Relaxed structures from a DFT study of the reaction SiH4(g) → SiH3* + H* (dissociative adsorption; SiH3 goes to the As atom and H to the Al atom) at two bonded surface atoms (bare Al and bare As) on clean AlAs(110)

They can include metastable forms, forms that only their symmetry keeps from distorting, and reference structures, such as a clean host or a free molecule. Many lattices were held, and may come from another functional. Learned potentials proposed many of the starting structures, and made any amorphous part.

A slab (30 Al, 30 As, 16 H and 1 Si atoms), relaxed in r2SCAN+rVV10 with the first 24 atoms held:
77
Lattice="12.0183 0 0 0 11.331 0 0 0 25" pbc="T T F"
H 0 0.912 6
H 4.006 0.912 6
H 8.012 0.912 6
H 2.003 3.366 6.041
H 6.009 3.366 6.041
H 10.015 3.366 6.041
H 0 6.578 6
H 4.006 6.578 6
H 8.012 6.578 6
H 2.003 9.031 6.041
H 6.009 9.031 6.041
H 10.015 9.031 6.041
Al 0 0 7.29
Al 4.006 0 7.29
Al 8.012 0 7.29
As 2.003 4.249 7.29
As 6.009 4.249 7.29
As 10.015 4.249 7.29
Al 0 5.665 7.29
Al 4.006 5.665 7.29
Al 8.012 5.665 7.29
As 2.003 9.915 7.29
As 6.009 9.915 7.29
As 10.015 9.915 7.29
As -0.001 1.347 9.315
As 4.007 1.349 9.314
As 8.013 1.346 9.316
Al 2.003 2.761 9.267
Al 6.01 2.762 9.267
Al 10.015 2.761 9.266
As 0 7.012 9.316
As 4.006 7.01 9.314
As 8.012 7.012 9.316
Al 2.005 8.425 9.264
Al 6.008 8.425 9.265
Al 10.014 8.426 9.266
As 2.002 4.155 11.296
As 6.011 4.157 11.297
As 10.015 4.155 11.298
Al 0 5.584 11.288
Al 4.006 5.581 11.285
Al 8.012 5.586 11.289
As 2.003 9.824 11.293
As 6.009 9.825 11.293
As 10.013 9.822 11.297
Al 4.006 11.254 11.286
Al 8.012 11.254 11.29
Al 12.016 11.251 11.287
As 0.002 1.359 13.289
As 4.008 1.367 13.286
As 8.006 1.364 13.293
As 0.002 7.027 13.291
As 4.006 7.017 13.27
As 8.009 7.029 13.29
Al 2.005 2.787 13.374
Al 6.005 2.798 13.38
Al 10.015 2.78 13.374
Al 2.012 8.443 13.36
Al 6 8.447 13.362
Al 10.015 8.446 13.371
Al 8.004 5.178 14.841
Al 12.017 5.172 14.837
Al 4.011 10.85 14.831
Al 8.014 10.839 14.835
Al 12.016 10.84 14.836
Al 3.999 5.276 14.957
As 1.998 4.006 15.499
As 6.004 4.018 15.508
As 10.011 4.012 15.503
As 2.01 9.678 15.496
As 6.007 9.673 15.501
As 10.016 9.67 15.507
H 3.983 6.638 16.351
H 1.974 6.836 17.672
Si 3.432 6.646 17.765
H 3.791 5.351 18.378
H 4.118 7.781 18.418

A slab (30 Al, 30 As, 16 H and 1 Si atoms), relaxed in r2SCAN+rVV10 with the first 24 atoms held:
77
Lattice="12.0183 0 0 0 11.331 0 0 0 25" pbc="T T F"
H 0 0.912 6
H 4.006 0.912 6
H 8.012 0.912 6
H 2.003 3.366 6.041
H 6.009 3.366 6.041
H 10.015 3.366 6.041
H 0 6.578 6
H 4.006 6.578 6
H 8.012 6.578 6
H 2.003 9.031 6.041
H 6.009 9.031 6.041
H 10.015 9.031 6.041
Al 0 0 7.29
Al 4.006 0 7.29
Al 8.012 0 7.29
As 2.003 4.249 7.29
As 6.009 4.249 7.29
As 10.015 4.249 7.29
Al 0 5.665 7.29
Al 4.006 5.665 7.29
Al 8.012 5.665 7.29
As 2.003 9.915 7.29
As 6.009 9.915 7.29
As 10.015 9.915 7.29
As 4.007 1.342 9.317
As 8.011 1.338 9.319
As 12.016 1.341 9.317
Al 2.002 2.753 9.251
Al 6.011 2.761 9.267
Al 10.012 2.76 9.267
As 4.006 7.013 9.316
As 8.011 7.019 9.315
As 12.017 7.013 9.317
Al 2.002 8.426 9.269
Al 6.004 8.426 9.263
Al 10.018 8.425 9.263
As 2.001 4.215 11.235
As 6.014 4.175 11.285
As 10.007 4.173 11.286
Al 4.022 5.614 11.308
Al 8.011 5.604 11.295
Al 11.999 5.613 11.31
As 2.003 9.799 11.318
As 6.001 9.796 11.308
As 10.021 9.796 11.308
Al 0.002 11.235 11.284
Al 4.003 11.236 11.283
Al 8.012 11.217 11.276
As 8.011 1.34 13.247
As 4.011 1.403 13.248
As 12.01 1.402 13.25
Al 2.001 2.8 13.213
Al 6.033 2.79 13.341
Al 9.989 2.789 13.341
As 3.993 6.969 13.349
As 8.011 7.007 13.33
As 0.009 6.969 13.352
Al 2.002 8.435 13.416
Al 5.985 8.42 13.393
Al 10.035 8.421 13.395
Al 8.01 10.847 14.82
Al 4.024 10.905 14.809
Al 11.996 10.904 14.81
Al 8.011 5.133 14.868
Al 4.138 5.243 15.09
Al 11.887 5.243 15.093
As 2.003 3.867 15.462
As 6.07 3.887 15.524
As 9.953 3.889 15.522
As 5.996 9.703 15.497
As 10.023 9.703 15.499
As 2.001 9.808 15.48
H 2.005 7.3 15.951
H 0.276 6.044 16.54
H 3.739 6.046 16.534
Si 2.005 5.959 16.564
H 2.011 5.8 18.03

A slab (30 Al, 30 As, 16 H and 1 Si atoms), relaxed in r2SCAN+rVV10 with the first 24 atoms held:
77
Lattice="12.0183 0 0 0 11.331 0 0 0 25" pbc="T T F"
H 0 0.912 6
H 4.006 0.912 6
H 8.012 0.912 6
H 2.003 3.366 6.041
H 6.009 3.366 6.041
H 10.015 3.366 6.041
H 0 6.578 6
H 4.006 6.578 6
H 8.012 6.578 6
H 2.003 9.031 6.041
H 6.009 9.031 6.041
H 10.015 9.031 6.041
Al 0 0 7.29
Al 4.006 0 7.29
Al 8.012 0 7.29
As 2.003 4.249 7.29
As 6.009 4.249 7.29
As 10.015 4.249 7.29
Al 0 5.665 7.29
Al 4.006 5.665 7.29
Al 8.012 5.665 7.29
As 2.003 9.915 7.29
As 6.009 9.915 7.29
As 10.015 9.915 7.29
Al 2.004 2.751 9.248
As 4.008 1.343 9.318
As 8.01 1.348 9.314
As 12.016 1.343 9.317
Al 6.009 2.763 9.268
Al 10.013 2.759 9.265
As 4.008 7.005 9.323
As 8.011 7.009 9.319
As 12.017 7.02 9.311
Al 2.011 8.425 9.268
Al 6.007 8.425 9.265
Al 10.009 8.426 9.264
As 2.005 4.184 11.246
As 6.01 4.159 11.294
As 10.009 4.16 11.297
Al 4.023 5.598 11.318
Al 8.005 5.594 11.302
Al 12.006 5.59 11.278
As 2.005 9.812 11.305
As 6.016 9.818 11.294
As 10.005 9.82 11.293
Al 4.012 11.239 11.287
Al 12.017 11.234 11.28
Al 8.008 11.257 11.289
Al 2.017 2.732 13.218
As 4.027 1.354 13.29
As 7.997 1.372 13.285
As 12.015 1.353 13.277
As 0 7.049 13.273
As 4.014 6.982 13.322
As 8.003 7.016 13.318
Al 6.003 2.828 13.389
Al 10.009 2.774 13.358
Al 2.049 8.44 13.389
Al 5.983 8.443 13.371
Al 9.997 8.456 13.372
Al 11.855 5.235 14.829
Al 0.009 10.84 14.838
Al 8.005 10.853 14.834
Al 7.966 5.158 14.878
Al 4.005 10.838 14.851
As 2.033 4.238 15.186
Al 4.177 5.618 15.372
As 6 3.985 15.527
As 9.975 3.967 15.528
As 2.002 9.671 15.516
As 6.012 9.677 15.506
As 10.014 9.689 15.501
H 0.657 1.794 16.672
H 3.996 6.488 16.686
H 3.069 1.76 16.797
Si 1.868 2.633 16.881
H 1.813 3.275 18.213

A slab (30 Al, 30 As, 16 H and 1 Si atoms), relaxed in r2SCAN+rVV10 with the first 24 atoms held:
77
Lattice="12.0183 0 0 0 11.331 0 0 0 25" pbc="T T F"
H 0 0.912 6
H 4.006 0.912 6
H 8.012 0.912 6
H 2.003 3.366 6.041
H 6.009 3.366 6.041
H 10.015 3.366 6.041
H 0 6.578 6
H 4.006 6.578 6
H 8.012 6.578 6
H 2.003 9.031 6.041
H 6.009 9.031 6.041
H 10.015 9.031 6.041
Al 0 0 7.29
Al 4.006 0 7.29
Al 8.012 0 7.29
As 2.003 4.249 7.29
As 6.009 4.249 7.29
As 10.015 4.249 7.29
Al 0 5.665 7.29
Al 4.006 5.665 7.29
Al 8.012 5.665 7.29
As 2.003 9.915 7.29
As 6.009 9.915 7.29
As 10.015 9.915 7.29
As 0 1.348 9.314
As 4.008 1.349 9.313
As 8.013 1.346 9.316
Al 2.003 2.759 9.264
Al 6.012 2.762 9.267
Al 10.015 2.763 9.267
As 0.002 7.013 9.316
As 4.006 7.011 9.312
As 8.012 7.012 9.316
Al 2.004 8.426 9.265
Al 6.009 8.425 9.264
Al 10.015 8.426 9.266
As 2.003 4.153 11.294
As 6.01 4.156 11.296
As 10.016 4.156 11.299
Al 0.002 5.584 11.288
Al 4.006 5.58 11.279
Al 8.012 5.585 11.288
As 2.004 9.828 11.291
As 6.009 9.824 11.292
As 10.014 9.823 11.297
Al 4.009 11.256 11.285
Al 8.011 11.254 11.29
Al 12.016 11.252 11.284
As 0.004 1.36 13.287
As 4.009 1.367 13.288
As 8.005 1.364 13.292
As 0.003 7.028 13.29
As 4.002 7.019 13.261
As 8.009 7.027 13.289
Al 2.006 2.788 13.373
Al 6.005 2.799 13.382
Al 10.014 2.778 13.373
Al 2.011 8.446 13.356
Al 5.998 8.443 13.359
Al 10.015 8.444 13.369
Al 8.003 5.176 14.839
Al 12.016 5.173 14.836
Al 0 10.841 14.833
Al 4.014 10.847 14.831
Al 8.013 10.839 14.832
Al 3.994 5.284 14.953
As 1.997 4.008 15.497
As 5.998 4.026 15.505
As 10.01 4.013 15.499
As 2.011 9.677 15.493
As 6.009 9.67 15.497
As 10.017 9.674 15.503
H 3.957 6.669 16.316
H 2.014 6.81 17.737
Si 3.483 6.693 17.757
H 4.149 7.872 18.348
H 3.928 5.427 18.377

A slab (30 Al, 30 As, 16 H and 1 Si atoms), relaxed in r2SCAN+rVV10 with the first 24 atoms held:
77
Lattice="12.0183 0 0 0 11.331 0 0 0 25" pbc="T T F"
H 0 0.912 6
H 4.006 0.912 6
H 8.012 0.912 6
H 2.003 3.366 6.041
H 6.009 3.366 6.041
H 10.015 3.366 6.041
H 0 6.578 6
H 4.006 6.578 6
H 8.012 6.578 6
H 2.003 9.031 6.041
H 6.009 9.031 6.041
H 10.015 9.031 6.041
Al 0 0 7.29
Al 4.006 0 7.29
Al 8.012 0 7.29
As 2.003 4.249 7.29
As 6.009 4.249 7.29
As 10.015 4.249 7.29
Al 0 5.665 7.29
Al 4.006 5.665 7.29
Al 8.012 5.665 7.29
As 2.003 9.915 7.29
As 6.009 9.915 7.29
As 10.015 9.915 7.29
As 0 1.348 9.314
As 4.009 1.347 9.315
As 8.011 1.347 9.315
Al 2.005 2.76 9.266
Al 6.01 2.763 9.268
Al 10.014 2.761 9.267
As 0 7.01 9.313
As 4.007 7.012 9.316
As 8.012 7.011 9.316
Al 2.003 8.425 9.264
Al 6.01 8.427 9.267
Al 10.016 8.424 9.265
As 2.006 4.154 11.295
As 6.009 4.156 11.299
As 10.014 4.155 11.296
Al 0 5.578 11.281
Al 4.006 5.585 11.289
Al 8.013 5.585 11.29
As 2.005 9.825 11.292
As 6.012 9.822 11.297
As 10.015 9.824 11.292
Al 0 11.253 11.286
Al 4.009 11.252 11.288
Al 8.014 11.255 11.29
As -0.001 1.366 13.286
As 4.004 1.359 13.291
As 8.019 1.364 13.292
As 0.001 7.018 13.263
As 4.005 7.027 13.291
As 8.015 7.027 13.292
Al 2.002 2.787 13.374
Al 6.01 2.78 13.374
Al 10.021 2.797 13.381
Al 1.994 8.443 13.358
Al 6.01 8.446 13.37
Al 10.024 8.445 13.361
Al 4.008 5.171 14.837
Al 8.022 5.175 14.842
Al 4.008 10.838 14.836
Al 8.011 10.84 14.834
Al 12.014 10.848 14.831
Al 0.009 5.281 14.954
As 2.007 4.008 15.498
As 6.014 4.011 15.503
As 10.025 4.021 15.508
As 1.995 9.675 15.496
As 6.009 9.671 15.506
As 10.017 9.672 15.5
H 0.053 6.669 16.322
H 2.019 6.809 17.708
Si 0.552 6.679 17.755
H 0.121 5.407 18.369
H 11.909 7.847 18.372
